Relaxed structures: amorphous Si68Y18Al14 oxynitride with 34% N

A learned potential made each cell by melting and quenching, and set its density. DFT then relaxed only the atoms.

A cell of the glass (Al4N16O31Si20Y6), relaxed in r2SCAN:
77
Lattice="9.9469 0 0 0 9.9469 0 0 0 9.9469" pbc="T T T"
N 3.299 0.128 0.006
Al 7.718 2.642 0.13
O 1.33 5.117 0.158
Si 1.248 6.695 0.157
Si 2.943 1.82 0.253
N 1.262 2.095 0.469
N 5.992 3.24 0.473
Si 4.642 9.071 0.538
O 9.553 9.587 0.65
Al 0.394 3.752 0.824
Si 0.233 1.004 1.294
Si 5.102 6.14 1.298
O 6.782 6.43 1.257
O 5.705 0.112 1.368
N 8.828 2.08 1.574
O 3.59 2.561 1.558
O 1.541 7.449 1.569
N 4.393 7.718 1.731
Si 5.038 3.214 1.888
O 0.273 4.605 2.493
N 4.908 4.847 2.536
N 1.021 0.209 2.675
Y 8.293 6.072 2.744
Si 1.138 8.446 2.75
Si 5.933 0.613 2.921
O 5.569 2.215 3.064
Si 8.419 2.061 3.227
O 9.727 7.764 3.365
Si 4.179 8.139 3.352
N 7.505 0.677 3.573
O 8.2 3.775 3.626
O 2.536 8.36 3.794
O 4.97 9.51 3.761
Si 9.887 3.837 3.906
N 0.037 2.181 4.068
Si 1.296 1.011 4.239
Si 4.536 5.166 4.17
N 4.684 6.887 4.371
O 7.41 7.209 4.538
O 2.702 1.506 4.793
Y 8.512 9.105 4.778
N 3.34 4.418 5.017
O 0.472 4.741 5.143
O 6.076 5.063 5.19
Si 6.076 6.77 5.341
N 0.75 9.737 5.419
Si 2.01 5.148 5.746
Al 2.13 8.493 5.674
O 2.025 6.765 5.858
Y 3.851 2.426 6.499
N 7.813 3.085 6.469
O 8.468 0.504 6.554
O 5.74 1.325 6.674
Si 6.772 4.35 6.714
O 5.801 7.195 6.838
Si 0.182 0.56 6.909
O 3.16 8.862 7.021
Si 7.268 1.619 7.122
O 0.721 2.045 7.115
O 1.956 4.663 7.279
O 7.804 5.501 7.289
N 5.302 4.16 7.536
Y 9.688 3.948 7.571
Y 3.831 6.533 7.807
N 0.622 9.449 8.157
O 7.952 8.69 8.568
Al 2.399 9.152 8.585
O 7.624 1.606 8.705
Y 6.967 6.907 8.843
O 3.663 2.745 8.964
O 2.288 7.417 9.09
Si 4.953 3.901 9.182
O 5.152 8.199 9.233
Si 9.398 8.806 9.184
O 9.685 7.195 9.647
O 8.914 3.945 9.677
N 4.633 5.514 9.728

A cell of the glass (Al4N17O32Si22Y5), relaxed in r2SCAN:
80
Lattice="10.0668 0 0 0 10.0668 0 0 0 10.0668" pbc="T T T"
O 3.271 1.483 0.281
Y 3.829 4.551 0.434
Y 6.145 7.417 0.561
Si 2.748 8.141 0.553
O 5.737 0.887 0.697
Al 6.384 2.461 1.018
O 9.682 3.776 1.013
Al 2.111 2.277 1.317
N 3.639 6.891 1.347
O 1.649 9.022 1.339
O 7.388 6.229 1.825
N 7.936 1.907 1.858
N 0.652 1.36 1.96
O 5.269 3.391 2.048
Si 9.467 2.573 2.117
N 8.877 9.159 2.165
Si 0.49 9.717 2.336
N 2.696 3.785 2.397
Si 7.93 0.422 2.775
Si 3.826 6.966 3.056
Si 4.117 3.307 3.198
O 6.345 0.269 3.261
O 5.365 6.465 3.316
Si 6.951 6.134 3.357
Al 9.395 7.665 3.5
Al 1.571 4.803 3.594
N 10.012 5.859 3.606
O 3.829 8.46 3.704
N 9.698 3.205 3.774
N 3.864 1.762 3.885
N 0.709 8.887 3.855
O 2.821 6.068 3.95
O 8.685 0.791 4.205
O 7.713 7.335 4.248
Si 5.396 0.984 4.36
Si 9.083 4.696 4.413
N 7.303 4.75 4.38
O 4.724 4.197 4.479
Si 9.69 1.857 4.886
N 1.206 1.225 5.122
O 2.164 3.745 5.072
Si 2.616 2.156 5.164
Si 3.941 8.668 5.332
Si 1.104 9.553 5.348
Si 6.105 3.854 5.364
N 6.031 2.132 5.586
N 4.941 9.988 5.591
O 9.43 4.701 6.03
O 4.576 7.329 6.015
O 2.522 9.043 5.966
Y 3.455 5.382 6.15
O 8.992 2.201 6.303
Y 6.785 6.999 6.378
O 3.443 2.033 6.606
O 0.056 9.373 6.564
Si 4.888 1.245 6.679
N 5.797 4.7 6.818
N 1.48 6.393 6.808
Si 10.008 5.745 7.109
O 7.209 9.007 7.102
O 8.795 6.831 7.317
Si 8.697 2.368 7.855
O 7.842 3.694 8.216
N 5.229 0.679 8.255
Y 9.288 8.706 8.256
Si 6.773 9.966 8.335
O 8.017 0.988 8.415
Si 6.417 4.487 8.406
Si 1.84 6.205 8.447
O 3.288 5.486 8.577
O 10.043 2.544 8.72
N 0.378 5.275 8.767
O 6.377 6.022 8.985
O 1.833 7.584 9.357
O 7.153 8.942 9.542
O 5.768 3.567 9.64
Si 0.395 3.833 9.634
Si 4.471 0.572 9.854
O 4.02 9.044 10.022
O 1.92 3.524 10.052

A cell of the glass (Al5N17O33Si21Y6), relaxed in r2SCAN:
82
Lattice="10.1357 0 0 0 10.1357 0 0 0 10.1357" pbc="T T T"
Si 3.884 5.821 0.272
Y 1.178 7.371 0.303
Al 9.343 0.474 0.444
O 3.851 1.464 0.428
O 4.142 4.145 0.446
N 7.367 4.604 0.352
Si 8.489 5.949 0.463
O 5.327 8.446 0.796
N 9.964 8.958 1.063
N 7.688 7.313 1.154
Al 5.88 4.288 1.306
N 9.97 5.738 1.345
Si 3.739 2.74 1.431
Y 0.321 3.333 1.492
O 5.291 5.957 1.541
O 2.96 6.578 1.462
Si 6.103 7.409 1.776
O 9.006 1.636 1.887
Si 8.784 8.303 2.093
N 2.298 2.681 2.296
N 5.214 2.93 2.302
O 8.105 9.596 2.848
Si 9.959 5.872 3.073
Si 8.34 1.004 3.253
Al 2.949 6.483 3.307
N 6.078 7.79 3.393
O 9.759 4.281 3.496
N 8.905 7.175 3.493
O 1.279 6.267 3.589
Si 5.345 2.189 3.806
Al 2.561 1.767 3.9
O 3.173 8.165 3.937
O 4.187 1.042 4.002
N 6.837 1.452 4.038
O 3.721 5.319 4.307
Si 7.388 7.217 4.309
O 1.679 0.306 4.442
N 9.216 1.423 4.675
O 6.905 5.69 4.727
Si 2.148 8.945 4.91
O 5.079 3.228 5.07
Y 5.123 8.835 5.073
O 2.442 3.103 5.167
Si 3.752 4.146 5.401
Si 7.708 1.757 5.483
O 0.845 8.277 5.516
Y 0.168 3.67 5.593
O 7.348 8.274 5.61
O 7.838 3.351 5.772
Si 7.495 4.934 6.013
O 9.03 5.465 6.059
Y 0.006 0.143 6.181
O 3.104 9.244 6.255
O 4.951 7.19 6.472
N 7.434 0.798 6.874
O 1.246 5.038 7.032
N 3.859 4.718 7.075
O 0.406 2.024 7.228
Y 0.019 6.918 7.195
Al 7.597 9.049 7.228
N 6.64 5.167 7.462
Si 5.077 5.949 7.483
O 9.27 8.866 7.525
Si 2.834 9.315 7.904
Si 2.441 4.692 8.045
N 2.622 0.873 8.241
Si 7.211 1.567 8.439
O 7.906 3.045 8.416
O 1.711 8.255 8.371
O 6.714 8.388 8.508
Si 1.33 1.925 8.561
O 5.567 1.664 8.653
Si 7.696 4.641 8.78
N 4.278 9.349 8.776
O 2.021 3.35 8.887
N 8.972 5.832 8.947
Si 4.182 0.903 9.094
N 4.837 6.531 9.131
Si 5.369 8.166 9.313
O 2.484 5.697 9.358
O 7.928 0.678 9.568
O 0.438 1.609 9.901

A cell of the glass (Al4N16O33Si21Y6), relaxed in r2SCAN:
80
Lattice="10.0755 0 0 0 10.0755 0 0 0 10.0755" pbc="T T T"
Si 2.787 3.369 0.01
O 8.824 8.825 0.024
O 7.627 2.058 0.354
N 4.394 3.747 0.417
O 1.545 4.308 0.419
Si 2.147 0.347 0.542
Y 5.106 1.566 0.674
N 5.612 8.497 0.726
O 2.674 1.902 0.865
Y 7.851 7.48 1.336
N 3.549 6.4 1.361
O 9.844 5.524 1.547
Si 4.55 4.991 1.587
O 5.981 6.018 1.682
Si 4.879 7.352 1.718
N 2.063 9.495 1.949
Si 7.962 2.024 2.001
Y 1.554 7.096 2.087
O 8.31 3.566 2.33
O 6.471 1.621 2.48
N 9.183 1.014 2.691
O 9.659 8.189 2.748
Si 9.625 4.432 2.798
N 0.811 3.373 3.05
O 4.419 4.3 3.036
O 3.946 1.118 3.242
O 7.382 9.118 3.167
O 4.857 7.885 3.31
Si 2.661 0.087 3.371
Si 8.943 9.488 3.392
Si 0.148 1.992 3.715
O 2.022 6.08 3.902
Y 2.879 3.306 3.976
Y 5.869 0.26 4.117
O 9.169 5.299 4.111
O 1.503 1.073 4.157
N 2.988 9.096 4.67
Si 4.178 7.913 4.813
O 9.34 2.381 5.005
O 9.347 9.732 5.027
O 7.5 6.914 5.152
Si 8.175 5.437 5.362
Si 2.251 5.928 5.492
O 7.143 4.244 5.598
O 5.519 8.529 5.633
N 2.276 4.307 5.947
N 3.793 6.666 5.886
Y 1.23 9.347 6.031
N 6.92 1.203 6.125
Al 8.911 1.164 6.138
O 1.175 6.983 6.226
Si 6.696 7.608 6.377
Al 6.343 2.955 6.472
O 4.6 3.076 6.55
O 0.643 1.288 6.945
O 8.853 5.703 6.917
Si 3.278 3.82 7.213
O 7.462 8.788 7.163
N 6.194 6.381 7.472
Si 4.476 6.505 7.502
Si 6.905 0.216 7.59
Al 0.103 6.809 7.592
O 0.023 8.606 7.832
O 7.2 3.372 8.109
O 3.785 5.156 8.059
Al 7.514 5.224 8.143
N 8.483 0.847 8.188
Si 0.975 2.027 8.4
N 2.505 2.829 8.436
O 4.178 7.88 8.359
N 5.701 0.252 8.716
Si 8.305 2.425 8.979
N 9.82 3.187 9.004
O 0.645 6.095 9.038
Si 9.579 9.684 8.994
Si 4.829 9.019 9.376
N 0.864 0.584 9.478
O 8.396 5.349 9.645
O 3.503 9.917 9.84
Si 0.021 4.839 9.878

A cell of the glass (Al4N17O32Si22Y5), relaxed in r2SCAN:
80
Lattice="10.0668 0 0 0 10.0668 0 0 0 10.0668" pbc="T T T"
Si 5.262 5.406 0.086
O 9.841 4.908 0.263
O 7.697 9.284 0.349
O 3.564 5.726 0.444
N 4.109 9.128 1.153
N 2.954 3.315 1.297
Y 9.888 9.294 1.276
O 6.006 5.996 1.368
Y 6.214 8.13 1.439
N 0.353 2.676 1.627
O 2.02 0.629 1.705
Si 0.053 4.409 1.809
Si 2.964 4.967 1.877
Si 1.917 2.205 2.119
Si 2.816 9.304 2.235
N 1.507 8.169 2.355
N 1.367 5.403 2.456
O 8.576 7.958 2.552
Si 9.112 2.211 2.661
O 7.538 1.68 2.869
O 9.71 0.643 2.974
N 8.904 3.918 3.015
O 3.901 5.371 3.088
Si 1.347 6.902 3.52
O 5.869 8.313 3.632
O 3.312 9.703 3.74
O 2.137 2.42 3.753
Si 8.483 7.262 4.016
N 7.347 6.024 4.171
Si 8.029 4.497 4.388
Si 7.275 1.707 4.502
Y 5.1 6.312 4.512
Al 9.516 10.053 4.609
N 10.039 6.748 4.651
O 2.53 7.422 4.666
N 6.851 3.288 4.88
O 6.172 0.581 4.964
Si 6.419 9.041 4.96
Si 2.52 9.094 5.025
O 4.263 3.304 5.06
N 8.164 8.719 5.128
O 8.693 1.386 5.228
Si 2.695 2.896 5.196
O 1.034 9.752 5.195
O 9.064 4.487 5.68
O 1.885 4.172 5.907
Si 5.585 3.52 5.964
O 5.624 8.156 6.117
Si 9.602 5.914 6.229
O 5.662 5.072 6.434
N 3.317 9.522 6.442
N 2.576 1.983 6.663
Si 8.563 8.348 6.916
N 8.23 6.706 6.991
Si 4.377 8.457 7.24
O 5.522 2.467 7.286
O 0.043 8.546 7.303
Si 1.808 3.369 7.38
Al 4.052 1.008 7.461
O 3.621 7.045 7.493
O 0.421 5.548 7.626
Al 6.876 5.666 7.684
O 7.704 9.483 7.717
Y 1.136 0.291 7.794
O 0.399 2.918 8.044
N 7.639 4.115 8.373
N 4.856 9.503 8.466
O 2.714 3.997 8.618
Si 6.47 2.978 8.748
Al 9.448 4.256 8.695
Y 2.126 6.638 8.817
O 5.814 6.308 8.925
Si 7.963 0.185 9.145
N 3.373 1.384 9.249
O 7.075 1.55 9.236
O 9.571 0.428 9.346
O 2.197 8.952 9.276
N 5.19 3.688 9.706
Si 3.684 9.748 9.695
Si 3.563 3.002 9.76

A cell of the glass (Al5N17O33Si21Y6), relaxed in r2SCAN:
82
Lattice="10.1357 0 0 0 10.1357 0 0 0 10.1357" pbc="T T T"
Y 4.232 4.244 0.167
O 0.609 0.415 0.253
O 9.068 4.83 0.491
Si 7.865 3.707 0.572
O 4.937 6.397 0.842
N 5.986 0.59 0.859
N 3.185 0.73 0.949
O 0.964 2.862 0.861
N 2.056 5.221 0.875
O 2.71 7.856 0.947
Si 4.355 7.971 0.866
Al 9.151 6.602 0.981
Si 7.627 0.772 1.05
O 6.503 4.427 1.203
O 8.22 2.299 1.317
O 7.501 6.911 1.443
Si 6.281 5.961 1.804
Si 2.021 6.588 1.848
Si 1.83 3.815 1.861
O 0.453 7.167 1.928
Y 1.411 9.55 1.935
N 3.416 3.266 2.039
Si 3.384 1.615 2.431
N 4.959 8.503 2.364
Si 5.759 10.096 2.441
N 7.556 9.999 2.581
N 1.939 1.163 3.293
N 4.822 1.158 3.292
O 1.063 4.172 3.32
N 2.91 6.624 3.319
N 5.702 5.878 3.4
O 8.191 4.802 3.545
Si 4.518 7.24 3.544
O 9.978 9.988 3.848
Si 8.357 9.556 4.034
Al 9.683 4.281 4.278
Si 6.768 4.807 4.388
Si 0.807 1.049 4.487
O 8.322 8.038 4.509
N 6.584 3.044 4.585
Si 5.028 2.223 4.655
O 3.835 3.395 4.943
O 4.584 8.118 4.878
Y 2.39 5.085 5.038
O 7.77 0.471 5.143
N 9.594 2.48 5.191
O 10.046 5.659 5.303
Si 7.774 2.067 5.434
Al 8.561 6.693 5.654
N 6.992 5.599 5.886
O 4.942 1.33 5.976
N 1.368 0.892 6.115
Si 4.366 8.017 6.471
Si 0.464 2.285 6.725
O 1.463 3.603 6.736
O 4.328 6.335 6.684
O 2.851 8.636 6.787
O 7.467 2.219 7.016
Y 3.572 2.437 7.144
Si 5.809 5.528 7.165
O 8.732 7.514 7.221
O 5.598 8.691 7.188
Si 1.878 9.827 7.335
N 5.272 3.985 7.67
Si 6.361 2.758 8.092
N 0.418 9.267 8.09
N 0.032 1.978 8.331
O 0.83 6.353 8.251
Si 9.987 7.616 8.274
O 2.722 0.605 8.431
O 6.342 6.27 8.497
O 5.27 1.663 8.683
Y 6.954 8.228 8.714
Si 9.831 0.453 9.037
Y 0.814 4.336 9.132
O 2.742 3.131 9.18
O 7.393 3.274 9.245
O 8.317 0.2 9.718
O 9.158 7.628 9.696
O 4.777 8.776 9.69
Al 4.582 0.467 9.838
Al 1.954 1.648 9.976
